Relaxed structures from a DFT study of gaseous Se(SMe)2; name: bis(methanethiolato)selenium

They can include metastable forms and fragments. An ion may have rearranged or come apart. Learned potentials proposed many of the starting structures.

The neutral form of Se(SMe)2 (2 C, 6 H, 2 S and 1 Se atoms, singlet), relaxed in ωB97X-D3(BJ):
11
pbc="F F F"
Se -1.449 -0.352 -0.854
C 1.38 -1.496 -1.303
S 0.058 -1.719 -0.096
H 2.209 -2.131 -0.987
H 1.049 -1.794 -2.297
H 1.704 -0.455 -1.308
C -1.028 1.581 1.511
S -0.654 1.578 -0.254
H -2.103 1.534 1.677
H -0.532 0.74 1.995
H -0.634 2.515 1.917

The cation of Se(SMe)2 (2 C, 6 H, 2 S and 1 Se atoms, charge +1, doublet), relaxed in ωB97X-D3(BJ):
11
pbc="F F F"
Se -0.078 0.277 -0.351
C 1.196 -1.978 -1.907
S 0.464 -1.784 -0.265
H 1.405 -3.047 -1.985
H 0.489 -1.696 -2.686
H 2.125 -1.417 -1.98
C -1.217 2.049 1.818
S -0.119 0.613 1.755
H -2.228 1.769 1.528
H -1.206 2.351 2.867
H -0.83 2.863 1.208

The anion of Se(SMe)2 (2 C, 6 H, 2 S and 1 Se atoms, charge -1, doublet), relaxed in ωB97X-D3(BJ):
11
pbc="F F F"
Se -0.821 -0.285 -0.38
C 1.582 -2.006 -1.641
S 0.588 -2.19 -0.142
H 2.307 -2.824 -1.698
H 0.946 -2.029 -2.528
H 2.121 -1.057 -1.625
C -1.377 2.076 1.735
S -0.956 2.082 -0.023
H -2.309 1.532 1.904
H -0.586 1.595 2.314
H -1.495 3.106 2.085
